Relaxed structures from a DFT study of randomly placed Cl atoms on N sites in TaN (P-6m2); 2.9 per 100 lattice sites, or 6% of the N sites

They can include metastable forms, forms that only their symmetry keeps from distorting, and reference structures, such as a clean host or a free molecule. Many lattices were held, and may come from another functional. Learned potentials proposed many of the starting structures, and made any amorphous part.

A periodic cell (6 Cl, 96 N and 102 Ta atoms), relaxed in PBEsol with the lattice free:
204
Lattice="8.8366 -0.0003 -8.6847 5.8905 10.2049 5.7897 7.3664 -7.6569 8.6869" pbc="T T T"
Ta 8.839 -0.031 -5.779
Ta 10.255 2.502 -5.725
N 8.821 -1.692 -4.351
N 11.784 -1.685 -4.384
N 7.36 0.813 -4.326
N 10.322 0.822 -4.33
N 8.842 3.408 -4.315
N 11.805 3.407 -4.328
Ta 13.18 -2.596 -2.977
Ta 10.29 -2.457 -2.97
Ta 5.884 -0.026 -2.888
Ta 8.833 0.012 -2.879
Ta 11.807 0.002 -2.894
Ta 7.282 2.503 -2.931
Ta 10.398 2.507 -2.93
Ta 13.272 2.571 -2.877
Ta 11.769 5.093 -2.872
Ta 13.175 7.607 -2.825
N 13.241 -4.274 -1.478
N 11.754 -1.681 -1.469
Cl 14.756 -1.691 -1.473
N 4.415 0.819 -1.459
N 5.896 3.386 -1.453
N 5.901 -1.715 -1.448
N 8.842 -1.68 -1.442
N 7.349 0.84 -1.437
N 10.337 0.856 -1.437
N 13.279 0.874 -1.444
Cl 8.842 3.403 -1.431
N 11.795 3.391 -1.433
N 14.736 3.417 -1.448
N 13.241 5.94 -1.427
N 10.294 5.974 -1.434
N 11.765 8.508 -1.428
N 14.725 8.496 -1.431
Ta 14.79 -5.136 -0.07
Ta 4.485 2.492 -0.06
Ta 11.775 -5.221 0.003
Ta 7.37 -2.56 -0.005
Ta 13.152 -2.503 -0.005
Ta 2.947 -0.011 -0.006
Ta 5.895 -0.029 0
Ta 8.835 0.014 0.01
Ta 11.794 0.02 0.01
Ta 13.266 2.567 0.007
Ta 16.209 2.565 -0.005
Ta 5.893 5.096 0.003
Ta 11.773 5.102 0.012
Ta 14.727 5.104 -0.009
Ta 16.2 7.648 -0.01
Ta 10.311 7.665 0.006
Ta 13.248 7.652 0.012
Ta 11.776 10.199 0.01
Ta 16.204 -7.597 0.066
Ta 16.287 -2.599 0.064
Ta 10.297 -2.463 0.064
Ta 14.734 0.099 0.063
Ta 7.306 2.501 0.078
Ta 10.389 2.512 0.08
Ta 8.838 5.191 0.072
N 5.9 -1.712 1.436
N 4.439 0.839 1.442
N 14.724 3.392 1.435
N 17.681 3.384 1.426
N 16.195 5.949 1.416
N 13.232 5.954 1.433
N 8.848 8.504 1.436
N 14.734 -6.811 1.464
N 10.296 -4.277 1.466
Cl 13.271 -4.259 1.504
N 16.215 -4.298 1.467
N 2.966 -1.699 1.45
N 8.829 -1.689 1.46
N 11.779 -1.662 1.486
N 14.723 -1.679 1.468
N 17.69 -1.678 1.463
N 1.478 0.847 1.459
N 7.37 0.831 1.467
N 10.317 0.844 1.473
N 13.25 0.873 1.471
N 16.208 0.872 1.463
Cl 2.959 3.409 1.452
N 5.893 3.391 1.473
N 8.843 3.399 1.476
N 11.793 3.406 1.471
N 7.352 5.947 1.452
N 10.318 5.962 1.465
N 11.782 8.499 1.454
Ta 17.734 5.045 2.812
Ta 14.639 5.053 2.821
Ta 7.441 7.608 2.832
Ta 8.824 -5.111 2.892
Ta 4.429 -2.553 2.867
Ta 7.363 -2.554 2.876
Ta 10.313 -2.557 2.906
Ta 16.198 -2.553 2.904
Ta 2.958 0.002 2.886
Ta 5.905 -0.019 2.883
Ta 8.844 -0.001 2.902
Ta 11.775 0.019 2.915
Ta 14.729 0.02 2.91
Ta 17.656 0.018 2.898
Ta 13.245 2.547 2.906
Ta 19.157 2.535 2.882
Ta 7.385 2.552 2.914
Ta 10.309 2.551 2.918
Ta 16.197 2.558 2.892
Ta 5.887 5.108 2.905
Ta 8.845 5.089 2.912
Ta 11.769 5.099 2.903
Ta 10.324 7.647 2.899
Ta 13.255 7.647 2.897
Ta 8.83 10.187 2.89
Ta 11.698 -5.159 2.969
Ta 14.802 -5.167 2.971
Ta 13.258 -2.454 2.977
Ta 19.141 -2.47 2.967
Ta 4.504 2.508 2.961
N 7.369 -4.266 4.31
N 5.897 -1.707 4.314
N 8.859 -1.697 4.321
N 17.664 -1.678 4.35
N 4.426 0.849 4.338
N 19.135 0.838 4.346
N 7.385 0.86 4.332
N 16.195 0.863 4.345
N 11.773 3.396 4.349
N 14.702 3.396 4.338
N 17.688 3.373 4.321
N 20.637 3.398 4.319
N 7.381 5.95 4.343
N 10.314 5.946 4.344
N 13.238 5.933 4.34
Cl 16.167 5.963 4.313
Cl 5.89 8.495 4.337
N 8.852 8.483 4.342
N 11.773 -6.836 4.362
N 10.298 -4.256 4.351
N 13.24 -4.255 4.364
N 11.778 -1.689 4.368
N 14.731 -1.673 4.352
N 10.308 0.85 4.355
N 13.25 0.857 4.352
N 5.913 3.417 4.362
N 8.844 3.401 4.35
N 4.406 5.965 4.366
Ta 7.452 -2.591 5.706
Ta 16.201 -2.457 5.749
Ta 5.905 0.094 5.723
Ta 5.896 -5.092 5.759
Ta 8.854 -5.109 5.77
Ta 11.773 -5.115 5.795
Ta 10.326 -2.552 5.782
Ta 13.264 -2.555 5.809
Ta 8.838 0.004 5.787
Ta 11.779 0.004 5.793
Ta 14.718 0.018 5.797
Ta 17.66 0.014 5.799
Ta 10.309 2.547 5.792
Ta 13.238 2.541 5.788
Ta 16.186 2.539 5.788
Ta 19.156 2.533 5.788
Ta 7.378 2.568 5.796
Ta 14.638 5.048 5.845
Ta 5.895 5.112 5.797
Ta 8.847 5.091 5.788
Ta 11.767 5.094 5.786
Ta 7.446 7.606 5.847
Ta 10.325 7.643 5.783
N 8.831 -6.816 7.215
N 10.321 -4.262 7.219
N 7.389 -4.248 7.199
N 8.842 -1.702 7.221
N 11.801 -1.692 7.224
N 7.362 0.876 7.236
N 10.304 0.851 7.233
N 13.249 0.852 7.234
N 16.194 0.856 7.237
N 8.841 3.401 7.234
N 11.774 3.397 7.231
N 14.712 3.379 7.244
N 7.37 5.939 7.245
N 10.311 5.947 7.226
N 13.237 5.949 7.239
N 14.734 -1.684 7.25
N 17.659 3.366 7.252
Ta 8.797 -5.154 8.615
Ta 10.325 -2.464 8.617
Ta 8.828 0.014 8.679
Ta 11.788 0.014 8.669
Ta 14.717 0.01 8.676
Ta 10.307 2.55 8.669
Ta 13.247 2.546 8.667
Ta 16.191 2.531 8.684
Ta 8.836 5.099 8.662
Ta 11.778 5.095 8.662
N 11.777 -1.698 10.117
N 10.294 0.858 10.108
N 13.253 0.851 10.109
N 11.775 3.409 10.103
N 14.733 3.399 10.111
N 10.316 5.941 10.087
Ta 11.709 -0.032 11.511
Ta 13.256 2.629 11.502

A periodic cell (6 Cl, 96 N and 102 Ta atoms), relaxed in PBEsol with the lattice free:
204
Lattice="5.8943 -10.2058 2.8929 5.893 -0.0039 -11.5831 10.3072 7.6514 5.7914" pbc="T T T"
Ta 5.901 0.001 -11.576
N 7.374 0.867 -10.137
Ta 10.321 -7.659 -8.677
Ta 8.839 -5.105 -8.688
Ta 5.9 -0.002 -8.689
Ta 10.3 2.553 -8.695
Ta 7.285 -2.597 -8.634
Ta 10.381 -2.603 -8.622
Ta 8.829 0.085 -8.634
N 8.865 -6.805 -7.26
N 13.249 0.847 -7.272
N 11.793 -6.809 -7.232
N 7.364 -4.264 -7.25
N 10.313 -4.277 -7.221
N 13.26 -4.261 -7.226
N 5.877 -1.694 -7.234
N 8.832 -1.707 -7.234
N 11.794 -1.723 -7.238
N 7.354 0.861 -7.232
N 10.302 0.861 -7.245
N 11.764 3.399 -7.246
Ta 11.709 -0.051 -5.864
Ta 14.808 -0.061 -5.864
Ta 13.254 2.642 -5.863
Ta 10.339 -7.663 -5.795
Ta 13.256 -7.645 -5.791
Ta 8.833 -5.117 -5.802
Ta 11.788 -5.112 -5.787
Ta 14.719 -5.109 -5.788
Ta 10.301 -2.574 -5.791
Ta 13.264 -2.563 -5.79
Ta 16.218 -2.574 -5.79
Ta 7.365 -2.547 -5.802
Ta 2.959 -0.003 -5.794
Ta 5.889 0.004 -5.799
Ta 8.824 -0.003 -5.802
Ta 10.31 2.548 -5.804
Ta 16.185 2.533 -5.791
Ta 14.718 5.115 -5.781
N 10.331 -9.362 -4.352
N 8.868 -6.84 -4.363
N 10.323 -4.264 -4.357
N 7.349 -4.245 -4.369
N 5.877 -1.683 -4.366
N 8.831 -1.711 -4.374
N 11.768 -1.737 -4.36
N 14.757 -1.722 -4.356
N 10.3 0.831 -4.369
N 7.347 0.857 -4.364
Cl 13.276 0.861 -4.377
N 8.835 3.41 -4.366
N 11.798 3.434 -4.361
N 11.797 -6.809 -4.347
N 14.731 -6.805 -4.343
N 13.261 -4.262 -4.347
N 16.192 -4.256 -4.332
N 19.149 -4.251 -4.326
N 17.679 -1.702 -4.328
N 4.424 0.849 -4.349
N 16.214 0.824 -4.348
N 19.15 0.85 -4.334
N 14.709 3.413 -4.344
N 17.645 3.39 -4.347
N 16.192 5.937 -4.343
N 13.258 5.962 -4.341
Ta 8.915 -5.166 -2.963
Ta 7.349 -2.474 -2.962
Ta 8.754 -0.034 -2.963
Ta 10.318 2.641 -2.968
Ta 10.344 -7.671 -2.902
Ta 13.262 -7.653 -2.904
Ta 5.802 -5.055 -2.898
Ta 11.801 -5.113 -2.903
Ta 14.732 -5.108 -2.903
Ta 17.674 -5.087 -2.89
Ta 10.296 -2.578 -2.899
Ta 13.265 -2.576 -2.906
Ta 16.215 -2.57 -2.898
Ta 19.159 -2.558 -2.883
Ta 4.407 -2.536 -2.911
Ta 11.777 -0.118 -2.904
Ta 14.816 -0.062 -2.857
Ta 2.944 0.001 -2.908
Ta 5.873 0.013 -2.906
Ta 17.692 -0.006 -2.906
Ta 7.373 2.547 -2.906
Ta 16.184 2.528 -2.912
Ta 11.785 5.133 -2.897
Ta 14.719 5.112 -2.897
Ta 7.455 -7.698 -2.83
Ta 13.239 2.638 -2.838
N 11.803 -6.814 -1.454
N 10.324 -4.279 -1.454
N 13.262 -4.261 -1.463
N 16.207 -4.245 -1.451
N 2.947 -1.697 -1.468
N 5.901 -1.68 -1.461
N 14.738 -1.742 -1.458
N 17.692 -1.723 -1.462
N 13.241 0.826 -1.451
N 16.219 0.84 -1.462
N 4.422 0.863 -1.467
N 8.854 3.411 -1.471
N 14.717 3.417 -1.45
N 5.876 -6.803 -1.422
N 8.881 -6.813 -1.433
N 4.395 -4.268 -1.443
Cl 7.398 -4.254 -1.424
N 8.806 -1.69 -1.443
N 11.783 -1.739 -1.441
N 20.637 -1.709 -1.447
N 7.345 0.846 -1.445
Cl 10.284 0.868 -1.431
N 11.771 3.435 -1.432
N 13.259 5.961 -1.446
Ta 4.496 -2.595 -0.063
Ta 14.658 -0.058 -0.064
Ta 17.769 -0.063 -0.071
Ta 2.939 0.089 -0.069
Ta 16.198 2.628 -0.071
Ta 8.91 5.08 -0.07
Ta 7.368 -7.651 0.013
Ta 10.328 -7.667 -0.008
Ta 11.804 -5.114 -0.019
Ta 14.731 -5.092 -0.021
Ta 10.301 -2.562 -0.001
Ta 13.255 -2.585 -0.015
Ta 19.168 -2.561 0
Ta 16.214 -2.549 -0.004
Ta 5.864 0.012 -0.004
Ta 13.25 2.541 0.007
Ta 7.366 2.559 -0.007
Ta 11.801 5.122 0.001
Ta 14.72 5.115 -0.005
Ta 5.827 -5.157 0.079
Ta 8.926 -5.158 0.07
Ta 7.364 -2.477 0.076
Ta 11.833 -0.052 0.068
Ta 8.755 -0.031 0.071
Ta 10.316 2.641 0.069
N 7.356 -9.342 1.428
N 11.792 -6.822 1.425
N 10.316 -4.251 1.446
N 13.261 -4.258 1.422
N 16.222 -4.232 1.431
Cl 2.945 -1.701 1.443
N 11.764 -1.719 1.446
N 14.724 -1.702 1.434
Cl 16.217 0.812 1.422
N 4.401 0.869 1.442
N 5.873 3.402 1.439
N 14.71 3.418 1.427
N 10.323 5.949 1.445
N 13.258 5.958 1.446
N 5.891 -6.816 1.472
N 8.844 -6.82 1.462
N 4.421 -4.253 1.469
N 7.369 -4.262 1.48
N 5.886 -1.707 1.467
N 8.844 -1.71 1.484
N 17.702 -1.708 1.452
N 13.251 0.833 1.46
N 7.339 0.862 1.462
N 10.303 0.852 1.471
N 8.845 3.419 1.459
N 11.798 3.411 1.463
Ta 11.713 -5.153 2.828
Ta 13.248 -2.479 2.834
Ta 10.309 -7.652 2.891
Ta 7.362 -7.647 2.903
Ta 5.901 -5.114 2.919
Ta 8.825 -5.108 2.914
Ta 7.376 -2.567 2.914
Ta 10.318 -2.566 2.905
Ta 16.205 -2.547 2.895
Ta 5.882 0.001 2.885
Ta 8.831 0 2.899
Ta 11.761 0.003 2.91
Ta 10.314 2.541 2.904
Ta 13.242 2.546 2.901
Ta 7.356 2.555 2.882
Ta 11.797 5.106 2.887
Ta 14.655 -0.037 2.967
Ta 8.913 5.066 2.957
N 8.832 -6.801 4.346
N 10.303 -4.274 4.345
Cl 13.254 -4.255 4.347
N 8.851 -1.726 4.335
N 11.793 -1.694 4.349
N 10.319 0.849 4.332
N 8.846 3.4 4.339
N 11.774 3.383 4.336
N 10.311 5.965 4.343
N 14.717 -1.701 4.363
N 17.678 -1.714 4.356
N 13.237 0.856 4.37
Ta 11.703 5.055 5.729
Ta 16.198 -2.554 5.792
Ta 11.79 0.004 5.799
Ta 14.729 0 5.815
Ta 13.234 2.553 5.802
Ta 11.704 -5.145 5.85
Ta 13.258 -2.469 5.863
N 14.743 -1.695 7.265

A periodic cell (6 Cl, 96 N and 102 Ta atoms), relaxed in PBEsol with the lattice free:
204
Lattice="-7.3622 7.651 5.79 -10.3125 -7.6573 -2.8935 1.4697 -7.6556 11.5826" pbc="T T T"
N -8.821 -6.819 -1.473
Ta -10.235 -7.611 -0.012
Ta -8.83 -5.089 -0.013
Ta -11.785 -5.002 0.039
Ta -4.432 -2.557 -0.017
Ta -7.372 -2.535 -0.012
Ta -5.89 -5.011 0.065
N -11.77 -6.83 1.45
N -13.286 -4.213 1.438
N -10.295 -4.236 1.437
N -7.363 -4.237 1.445
N -14.727 -1.71 1.424
N -11.777 -1.69 1.417
N -8.829 -1.685 1.425
N -5.914 -1.721 1.429
N -2.98 -1.733 1.402
N -4.436 0.829 1.413
Cl -1.493 0.883 1.377
Cl -10.323 -9.391 1.484
N -8.829 -6.8 1.467
N -5.886 -6.807 1.479
N -4.415 -4.251 1.462
Ta -11.873 -5.142 2.838
Ta -8.748 -5.135 2.848
Ta -1.547 -2.615 2.823
Ta -10.295 -2.473 2.834
Ta -5.981 -0.053 2.821
Ta -14.783 -0.044 2.821
Ta -11.706 -0.022 2.828
Ta -4.418 2.64 2.809
Ta -7.344 -7.666 2.927
Ta -5.881 -5.115 2.916
Ta -7.382 -2.565 2.898
Ta -4.45 -2.574 2.893
Ta -13.239 -2.53 2.89
Ta -2.946 -0.128 2.883
Ta -8.834 0.011 2.888
Ta -7.364 2.55 2.881
Ta -8.761 -10.241 2.983
Ta -10.294 -7.572 2.979
N -1.491 -4.273 4.34
N -14.72 -1.702 4.327
N -11.747 -1.68 4.347
N -8.848 -1.694 4.348
N -5.929 -1.718 4.344
N -10.3 0.845 4.343
N -7.38 0.834 4.335
Cl -13.252 0.859 4.345
Cl -4.447 0.859 4.343
N -11.791 3.417 4.337
N -8.839 3.392 4.333
N -5.889 3.415 4.32
N -8.841 -11.912 4.379
N -10.302 -9.36 4.382
N -7.342 -9.355 4.379
N -11.783 -6.798 4.371
N -8.8 -6.801 4.38
N -5.885 -6.813 4.359
Cl -10.312 -4.26 4.361
N -7.355 -4.275 4.356
N -4.429 -4.264 4.352
N -13.244 -4.239 4.35
N -2.959 -1.755 4.359
Ta -14.734 -5.037 5.743
Ta -16.134 -2.598 5.73
Ta -8.833 -10.202 5.815
Ta -5.885 -10.203 5.809
Ta -13.194 -7.723 5.755
Ta -10.289 -7.662 5.823
Ta -7.345 -7.666 5.815
Ta -4.42 -7.661 5.802
Ta -5.881 -5.115 5.805
Ta -2.959 -5.125 5.794
Ta -7.382 -2.576 5.799
Ta -4.446 -2.571 5.797
Ta -13.226 -2.539 5.804
Ta -5.978 -0.057 5.843
Ta -2.883 -0.069 5.849
Ta -8.838 0.004 5.793
Ta -10.315 2.546 5.785
Ta -7.371 2.543 5.774
Ta -4.437 2.64 5.839
Ta -8.841 5.094 5.76
Ta -5.898 5.097 5.763
Ta -11.86 -5.152 5.879
Ta -8.757 -5.152 5.874
Ta -1.549 -2.632 5.864
Ta -10.298 -2.48 5.871
Ta -14.783 -0.052 5.862
Ta -11.708 -0.027 5.866
N -8.822 -11.893 7.227
N -10.3 -9.355 7.244
N -7.358 -9.351 7.25
N -4.421 -9.351 7.242
N -5.888 -6.807 7.25
N -2.956 -6.809 7.236
N -4.425 -4.26 7.246
N -5.916 -1.743 7.243
N -4.427 0.835 7.239
N -7.399 0.854 7.244
N -8.841 3.374 7.21
N -5.916 3.404 7.221
N -7.352 5.947 7.202
N -11.774 -6.838 7.271
N -8.823 -6.82 7.27
N -10.31 -4.262 7.275
N -7.353 -4.262 7.266
N -1.477 -4.283 7.251
N -13.269 -4.237 7.268
N -14.707 -1.729 7.266
N -11.777 -1.703 7.282
N -8.833 -1.701 7.268
N -2.96 -1.743 7.261
N -10.3 0.85 7.261
Ta -10.307 -12.654 8.6
Ta -5.976 -0.056 8.639
Ta -7.363 -12.754 8.68
Ta -11.781 -10.2 8.682
Ta -8.825 -10.187 8.688
Ta -5.898 -10.19 8.687
Ta -10.292 -7.658 8.701
Ta -7.359 -7.652 8.696
Ta -4.427 -7.655 8.679
Ta -1.482 -7.656 8.663
Ta -11.778 -5.109 8.714
Ta -8.839 -5.109 8.711
Ta -5.891 -5.109 8.694
Ta -2.956 -5.108 8.679
Ta -0.004 -5.111 8.675
Ta -10.307 -2.564 8.716
Ta -7.377 -2.573 8.702
Ta -4.43 -2.564 8.696
Ta -1.462 -2.566 8.701
Ta -13.232 -2.549 8.714
Ta -11.782 -0.004 8.715
Ta -8.854 -0.01 8.701
Ta -10.316 2.532 8.691
Ta -7.369 2.541 8.687
Ta -13.182 -7.705 8.759
Ta -14.721 -5.033 8.765
N -8.84 -11.883 10.126
N -5.887 -11.885 10.13
N -13.256 -9.369 10.141
N -4.43 -9.35 10.123
N -10.305 -9.344 10.131
N -7.363 -9.346 10.132
N -8.832 -6.803 10.14
N -5.896 -6.802 10.129
N -2.97 -6.803 10.105
N -0.01 -6.804 10.094
N -10.31 -4.258 10.144
N -7.367 -4.26 10.141
N -4.422 -4.252 10.133
N -1.487 -4.245 10.11
N -8.847 -1.712 10.143
N -5.921 -1.715 10.14
N -2.932 -1.709 10.14
N -10.315 0.841 10.141
N -7.385 0.83 10.137
N -5.866 3.41 10.141
N -14.731 -6.809 10.153
N -11.767 -6.803 10.153
N -13.243 -4.245 10.164
N -11.778 -1.705 10.153
Cl -4.429 0.836 10.152
Ta -1.567 -7.7 11.487
Ta -11.785 -10.179 11.568
Ta -8.83 -10.191 11.564
Ta -13.255 -7.65 11.577
Ta -4.44 -7.655 11.558
Ta -10.306 -7.644 11.571
Ta -7.366 -7.647 11.57
Ta -14.726 -5.107 11.593
Ta -11.778 -5.104 11.583
Ta -8.835 -5.103 11.583
Ta -5.897 -5.102 11.573
Ta -2.951 -5.106 11.555
Ta -10.312 -2.554 11.587
Ta -7.381 -2.57 11.584
Ta -4.426 -2.551 11.576
Ta -5.98 -0.057 11.645
Ta -8.857 -0.011 11.581
Ta -7.362 2.539 11.582
N -14.73 -6.802 12.997
N -11.779 -6.801 13.011
N -8.824 -6.795 13.011
N -5.91 -6.799 13.006
N -7.369 -4.261 13.032
N -13.265 -4.242 13.023
N -10.301 -4.243 13.017
N -4.43 -4.243 12.999
N -1.462 -4.215 12.998
N -8.845 -1.709 13.025
N -5.904 -1.723 13.034
N -7.386 0.849 13.033
Ta -11.783 -5.011 14.414
Ta -8.842 -5.103 14.473
Ta -7.373 -2.565 14.464
Ta -10.311 -2.544 14.467
Ta -4.427 -2.55 14.46
Ta -5.898 -0.002 14.462
N -8.849 -1.724 15.891
N -5.896 -1.722 15.892
Ta -5.834 -0.049 17.281
